Relaxed structures from a DFT study of acetylacetone (enol) adsorbed on bare Cu(100)

They can include metastable forms and reference structures, such as a clean host or a free molecule. Learned potentials proposed many of the starting structures, and made any amorphous part.

A slab (C5Cu64H8O2), relaxed in r2SCAN+rVV10 with the first 32 atoms held:
79
Lattice="10.07 0 0 0 10.07 0 0 0 26" pbc="T T F"
Cu 1.259 1.259 5
Cu 3.776 1.259 5
Cu 6.294 1.259 5
Cu 8.811 1.259 5
Cu 1.259 3.776 5
Cu 3.776 3.776 5
Cu 6.294 3.776 5
Cu 8.811 3.776 5
Cu 1.259 6.294 5
Cu 3.776 6.294 5
Cu 6.294 6.294 5
Cu 8.811 6.294 5
Cu 1.259 8.811 5
Cu 3.776 8.811 5
Cu 6.294 8.811 5
Cu 8.811 8.811 5
Cu 0 0 6.78
Cu 2.518 0 6.78
Cu 5.035 0 6.78
Cu 7.553 0 6.78
Cu 0 2.518 6.78
Cu 2.518 2.518 6.78
Cu 5.035 2.518 6.78
Cu 7.553 2.518 6.78
Cu 0 5.035 6.78
Cu 2.518 5.035 6.78
Cu 5.035 5.035 6.78
Cu 7.553 5.035 6.78
Cu 0 7.553 6.78
Cu 2.518 7.553 6.78
Cu 5.035 7.553 6.78
Cu 7.553 7.553 6.78
Cu 1.258 1.257 8.552
Cu 3.799 1.257 8.574
Cu 6.303 1.273 8.627
Cu 8.779 1.262 8.607
Cu 6.292 3.745 8.605
Cu 1.262 3.787 8.553
Cu 3.795 3.755 8.588
Cu 8.808 3.768 8.571
Cu 1.26 6.295 8.569
Cu 3.764 6.296 8.557
Cu 6.293 6.29 8.554
Cu 8.827 6.295 8.553
Cu 1.253 8.801 8.558
Cu 3.781 8.823 8.572
Cu 6.292 8.838 8.579
Cu 8.798 8.825 8.582
Cu 0.014 0 10.296
Cu 0.047 2.519 10.292
Cu 2.488 2.519 10.287
Cu 0.005 5.034 10.298
Cu 2.515 5.031 10.302
Cu 5.024 5.061 10.279
Cu 7.569 5.079 10.283
Cu 5.037 7.542 10.277
Cu 7.557 7.514 10.283
Cu 2.517 7.55 10.3
Cu 10.068 7.554 10.306
Cu 2.487 10.065 10.278
Cu 4.967 2.523 10.44
Cu 7.644 2.592 10.402
Cu 4.995 10.048 10.401
Cu 7.573 9.995 10.389
C 5.613 0.308 12.335
O 7.024 0.201 12.396
O 7.222 2.726 12.354
H 7.36 1.147 12.488
C 5.106 1.663 12.492
C 5.929 2.801 12.584
H 5.83 4.941 12.64
H 4.076 1.751 12.822
H 5.338 8.316 12.887
H 3.886 9.314 13.064
H 4.341 4.133 13.208
C 5.429 4.078 13.187
C 4.97 9.302 13.177
H 5.816 4.149 14.209
H 5.226 9.468 14.232

A slab (C5Cu64H8O2), relaxed in r2SCAN+rVV10 with the first 32 atoms held:
79
Lattice="10.07 0 0 0 10.07 0 0 0 26" pbc="T T F"
Cu 1.259 1.259 5
Cu 3.776 1.259 5
Cu 6.294 1.259 5
Cu 8.811 1.259 5
Cu 1.259 3.776 5
Cu 3.776 3.776 5
Cu 6.294 3.776 5
Cu 8.811 3.776 5
Cu 1.259 6.294 5
Cu 3.776 6.294 5
Cu 6.294 6.294 5
Cu 8.811 6.294 5
Cu 1.259 8.811 5
Cu 3.776 8.811 5
Cu 6.294 8.811 5
Cu 8.811 8.811 5
Cu 0 0 6.78
Cu 2.518 0 6.78
Cu 5.035 0 6.78
Cu 7.553 0 6.78
Cu 0 2.518 6.78
Cu 2.518 2.518 6.78
Cu 5.035 2.518 6.78
Cu 7.553 2.518 6.78
Cu 0 5.035 6.78
Cu 2.518 5.035 6.78
Cu 5.035 5.035 6.78
Cu 7.553 5.035 6.78
Cu 0 7.553 6.78
Cu 2.518 7.553 6.78
Cu 5.035 7.553 6.78
Cu 7.553 7.553 6.78
Cu 3.791 1.248 8.589
Cu 6.295 1.231 8.621
Cu 8.801 1.248 8.588
Cu 1.257 1.263 8.562
Cu 1.259 3.782 8.57
Cu 3.772 3.778 8.565
Cu 6.296 3.775 8.559
Cu 8.822 3.779 8.563
Cu 1.26 6.291 8.571
Cu 3.767 6.291 8.562
Cu 6.293 6.296 8.558
Cu 8.822 6.293 8.563
Cu 1.256 8.805 8.563
Cu 3.785 8.819 8.581
Cu 6.293 8.84 8.622
Cu 8.799 8.827 8.59
Cu 0.028 0 10.308
Cu 0.006 2.517 10.305
Cu 2.516 2.517 10.292
Cu 5.039 2.544 10.285
Cu 7.568 2.553 10.285
Cu 2.521 5.035 10.312
Cu 5.036 5.037 10.297
Cu 7.553 5.035 10.296
Cu 10.069 5.035 10.312
Cu 5.024 7.524 10.282
Cu 7.562 7.523 10.276
Cu 0.003 7.553 10.305
Cu 2.516 7.555 10.306
Cu 2.487 10.069 10.296
Cu 7.603 0.018 10.433
Cu 4.974 10.054 10.43
O 7.39 0.073 12.613
H 7.475 7.576 12.725
H 6.724 1.542 12.86
H 3.456 2.808 12.921
C 6.381 9.411 12.864
C 5.066 9.972 12.912
H 5.719 7.36 13.009
C 4.898 1.265 13.122
O 5.918 2.098 13.095
H 4.217 9.322 13.076
C 6.59 7.979 13.229
H 2.771 1.209 13.31
C 3.604 1.886 13.491
H 6.781 7.936 14.308
H 3.63 2.158 14.551

A slab (C5Cu64H8O2), relaxed in r2SCAN+rVV10 with the first 32 atoms held:
79
Lattice="10.07 0 0 0 10.07 0 0 0 26" pbc="T T F"
Cu 1.259 1.259 5
Cu 3.776 1.259 5
Cu 6.294 1.259 5
Cu 8.811 1.259 5
Cu 1.259 3.776 5
Cu 3.776 3.776 5
Cu 6.294 3.776 5
Cu 8.811 3.776 5
Cu 1.259 6.294 5
Cu 3.776 6.294 5
Cu 6.294 6.294 5
Cu 8.811 6.294 5
Cu 1.259 8.811 5
Cu 3.776 8.811 5
Cu 6.294 8.811 5
Cu 8.811 8.811 5
Cu 0 0 6.78
Cu 2.518 0 6.78
Cu 5.035 0 6.78
Cu 7.553 0 6.78
Cu 0 2.518 6.78
Cu 2.518 2.518 6.78
Cu 5.035 2.518 6.78
Cu 7.553 2.518 6.78
Cu 0 5.035 6.78
Cu 2.518 5.035 6.78
Cu 5.035 5.035 6.78
Cu 7.553 5.035 6.78
Cu 0 7.553 6.78
Cu 2.518 7.553 6.78
Cu 5.035 7.553 6.78
Cu 7.553 7.553 6.78
Cu 3.772 1.249 8.561
Cu 1.255 1.252 8.567
Cu 6.309 1.269 8.594
Cu 8.794 1.271 8.599
Cu 1.26 3.779 8.563
Cu 3.78 3.784 8.572
Cu 6.305 3.766 8.603
Cu 8.797 3.761 8.595
Cu 1.266 6.301 8.569
Cu 3.778 6.293 8.579
Cu 6.288 6.29 8.574
Cu 8.82 6.3 8.561
Cu 1.261 8.81 8.575
Cu 3.772 8.808 8.571
Cu 6.293 8.815 8.567
Cu 8.816 8.817 8.57
Cu 2.518 0.003 10.312
Cu 0.027 2.517 10.292
Cu 2.514 2.517 10.301
Cu 4.993 2.495 10.279
Cu 0.013 5.043 10.292
Cu 2.513 5.034 10.309
Cu 5.031 5.037 10.331
Cu 7.578 5.077 10.286
Cu 2.519 7.552 10.317
Cu 5.038 7.559 10.306
Cu 7.553 7.559 10.302
Cu 10.068 7.553 10.313
Cu 7.553 10.044 10.315
Cu 0.002 10.068 10.31
Cu 5.033 10.063 10.307
Cu 7.541 2.506 10.446
O 7.324 2.792 12.572
H 0.051 3.259 12.581
H 6.003 3.68 12.671
O 5.54 4.545 12.919
H 5.817 7.206 12.911
C 8.133 3.523 13.23
C 9.512 3.024 13.475
C 6.473 5.296 13.48
H 9.512 1.94 13.581
C 7.752 4.818 13.669
C 6.025 6.656 13.841
H 8.477 5.447 14.164
H 9.987 3.506 14.329
H 5.087 6.612 14.397
H 6.78 7.195 14.407

A slab (C5Cu64H8O2), relaxed in r2SCAN+rVV10 with the first 32 atoms held:
79
Lattice="10.07 0 0 0 10.07 0 0 0 26" pbc="T T F"
Cu 1.259 1.259 5
Cu 3.776 1.259 5
Cu 6.294 1.259 5
Cu 8.811 1.259 5
Cu 1.259 3.776 5
Cu 3.776 3.776 5
Cu 6.294 3.776 5
Cu 8.811 3.776 5
Cu 1.259 6.294 5
Cu 3.776 6.294 5
Cu 6.294 6.294 5
Cu 8.811 6.294 5
Cu 1.259 8.811 5
Cu 3.776 8.811 5
Cu 6.294 8.811 5
Cu 8.811 8.811 5
Cu 0 0 6.78
Cu 2.518 0 6.78
Cu 5.035 0 6.78
Cu 7.553 0 6.78
Cu 0 2.518 6.78
Cu 2.518 2.518 6.78
Cu 5.035 2.518 6.78
Cu 7.553 2.518 6.78
Cu 0 5.035 6.78
Cu 2.518 5.035 6.78
Cu 5.035 5.035 6.78
Cu 7.553 5.035 6.78
Cu 0 7.553 6.78
Cu 2.518 7.553 6.78
Cu 5.035 7.553 6.78
Cu 7.553 7.553 6.78
Cu 1.255 1.255 8.572
Cu 3.766 1.256 8.563
Cu 6.297 1.262 8.567
Cu 8.811 1.26 8.575
Cu 1.261 3.774 8.567
Cu 3.785 3.788 8.593
Cu 6.285 3.792 8.607
Cu 8.805 3.776 8.578
Cu 1.264 6.298 8.568
Cu 3.788 6.276 8.597
Cu 6.283 6.278 8.601
Cu 8.815 6.3 8.565
Cu 1.257 8.814 8.574
Cu 3.769 8.809 8.566
Cu 6.296 8.812 8.564
Cu 8.819 8.818 8.568
Cu 2.519 0 10.312
Cu 7.551 -0.001 10.307
Cu 10.069 0.002 10.318
Cu 0.001 2.52 10.303
Cu 2.51 2.516 10.307
Cu 5.016 2.478 10.285
Cu 7.548 2.511 10.315
Cu 0.013 5.037 10.3
Cu 2.491 5.035 10.313
Cu 7.599 5.062 10.315
Cu 0 7.551 10.312
Cu 2.515 7.554 10.307
Cu 5.032 7.577 10.287
Cu 7.561 7.571 10.292
Cu 5.034 10.067 10.3
Cu 5.014 5.015 10.439
O 5.236 4.858 12.607
H 4.767 7.35 12.745
H 6.086 3.483 12.788
H 9.56 2.95 12.873
O 6.943 3.017 13.04
C 6.074 5.691 13.076
H 6.432 7.812 13.221
C 7.789 3.976 13.371
C 7.408 5.301 13.377
C 5.629 7.087 13.365
C 9.141 3.497 13.729
H 8.123 6.049 13.689
H 9.806 4.318 13.985
H 5.311 7.136 14.413
H 9.079 2.788 14.558

A slab (C5Cu64H8O2), relaxed in rev-vdW-DF2 with the first 32 atoms held:
79
Lattice="10.204 0 0 0 10.204 0 0 0 26.3458" pbc="T T F"
Cu 1.276 1.276 5.066
Cu 3.826 1.276 5.066
Cu 6.378 1.276 5.066
Cu 8.928 1.276 5.066
Cu 1.276 3.826 5.066
Cu 3.826 3.826 5.066
Cu 6.378 3.826 5.066
Cu 8.928 3.826 5.066
Cu 1.276 6.378 5.066
Cu 3.826 6.378 5.066
Cu 6.378 6.378 5.066
Cu 8.928 6.378 5.066
Cu 1.276 8.928 5.066
Cu 3.826 8.928 5.066
Cu 6.378 8.928 5.066
Cu 8.928 8.928 5.066
Cu 0 0 6.87
Cu 2.551 0 6.87
Cu 5.102 0 6.87
Cu 7.653 0 6.87
Cu 0 2.551 6.87
Cu 2.551 2.551 6.87
Cu 5.102 2.551 6.87
Cu 7.653 2.551 6.87
Cu 0 5.102 6.87
Cu 2.551 5.102 6.87
Cu 5.102 5.102 6.87
Cu 7.653 5.102 6.87
Cu 0 7.653 6.87
Cu 2.551 7.653 6.87
Cu 5.102 7.653 6.87
Cu 7.653 7.653 6.87
Cu 1.274 1.274 8.662
Cu 3.849 1.273 8.686
Cu 6.386 1.288 8.741
Cu 8.897 1.279 8.718
Cu 1.277 3.837 8.663
Cu 3.842 3.804 8.696
Cu 6.376 3.793 8.715
Cu 8.924 3.818 8.683
Cu 1.276 6.378 8.68
Cu 3.812 6.379 8.664
Cu 6.378 6.375 8.659
Cu 8.946 6.378 8.661
Cu 1.271 8.918 8.667
Cu 3.832 8.942 8.683
Cu 8.918 8.941 8.688
Cu 6.375 8.956 8.688
Cu 0.016 -0.001 10.43
Cu 0.043 2.553 10.427
Cu 2.52 2.553 10.42
Cu 0.003 5.101 10.434
Cu 2.549 5.098 10.437
Cu 5.093 5.125 10.402
Cu 7.666 5.147 10.412
Cu 5.104 7.64 10.404
Cu 7.658 7.615 10.415
Cu 2.55 7.651 10.435
Cu 10.202 7.654 10.441
Cu 2.523 10.198 10.413
Cu 7.738 2.629 10.536
Cu 7.679 10.128 10.507
Cu 5.066 10.183 10.54
Cu 5.033 2.554 10.57
C 5.691 0.296 12.521
O 7.312 2.699 12.534
O 7.097 0.184 12.555
H 7.439 1.151 12.628
C 5.179 1.649 12.655
C 6.014 2.788 12.762
H 5.931 4.938 12.845
H 4.14 1.742 12.979
H 5.404 8.419 13.038
H 3.947 9.431 13.236
C 5.04 9.411 13.343
H 4.425 4.127 13.4
C 5.521 4.064 13.381
H 5.904 4.117 14.416
H 5.301 9.561 14.408

A slab (C5Cu64H8O2), relaxed in vdW-DF2 with the first 32 atoms held:
79
Lattice="10.6168 0 0 0 10.6168 0 0 0 27.4118" pbc="T T F"
Cu 1.327 1.327 5.271
Cu 3.981 1.327 5.271
Cu 6.636 1.327 5.271
Cu 9.289 1.327 5.271
Cu 1.327 3.981 5.271
Cu 3.981 3.981 5.271
Cu 6.636 3.981 5.271
Cu 9.289 3.981 5.271
Cu 1.327 6.636 5.271
Cu 3.981 6.636 5.271
Cu 6.636 6.636 5.271
Cu 9.289 6.636 5.271
Cu 1.327 9.289 5.271
Cu 3.981 9.289 5.271
Cu 6.636 9.289 5.271
Cu 9.289 9.289 5.271
Cu 0 0 7.148
Cu 2.655 0 7.148
Cu 5.308 0 7.148
Cu 7.963 0 7.148
Cu 0 2.655 7.148
Cu 2.655 2.655 7.148
Cu 5.308 2.655 7.148
Cu 7.963 2.655 7.148
Cu 0 5.308 7.148
Cu 2.655 5.308 7.148
Cu 5.308 5.308 7.148
Cu 7.963 5.308 7.148
Cu 0 7.963 7.148
Cu 2.655 7.963 7.148
Cu 5.308 7.963 7.148
Cu 7.963 7.963 7.148
Cu 1.327 1.327 9.027
Cu 3.976 1.322 9.02
Cu 6.649 1.335 9.049
Cu 1.324 3.985 9.03
Cu 3.976 3.989 9.022
Cu 6.648 3.974 9.047
Cu 1.33 6.636 9.033
Cu 3.978 6.64 9.03
Cu 6.633 6.633 9.025
Cu 9.295 6.63 9.028
Cu 1.332 9.286 9.031
Cu 3.979 9.287 9.031
Cu 6.632 9.288 9.028
Cu 9.296 9.287 9.027
Cu 9.282 1.339 9.052
Cu 9.281 3.972 9.053
Cu 5.3 0.003 10.845
Cu 5.278 2.654 10.816
Cu 5.305 5.313 10.843
Cu 7.962 7.95 10.845
Cu 0.013 10.615 10.844
Cu 7.968 10.586 10.829
Cu 2.657 0.002 10.858
Cu 0.02 2.653 10.854
Cu 2.653 2.654 10.853
Cu 7.962 2.664 10.939
Cu 0.002 5.309 10.856
Cu 2.655 5.308 10.857
Cu 7.962 5.327 10.854
Cu 0.001 7.961 10.854
Cu 2.658 7.963 10.862
Cu 5.311 7.963 10.856
O 7.899 2.511 13.522
H 8.415 0.89 13.587
H 5.287 3.822 13.566
H 6.339 8.618 13.835
O 8.182 10.555 13.812
C 6.794 2.417 14.142
C 5.982 3.671 14.402
H 6.641 4.538 14.447
C 6.959 10.581 14.374
C 6.271 1.143 14.565
C 6.443 9.223 14.742
H 5.303 1.105 15.044
H 5.476 9.287 15.238
H 5.392 3.591 15.316
H 7.158 8.713 15.392
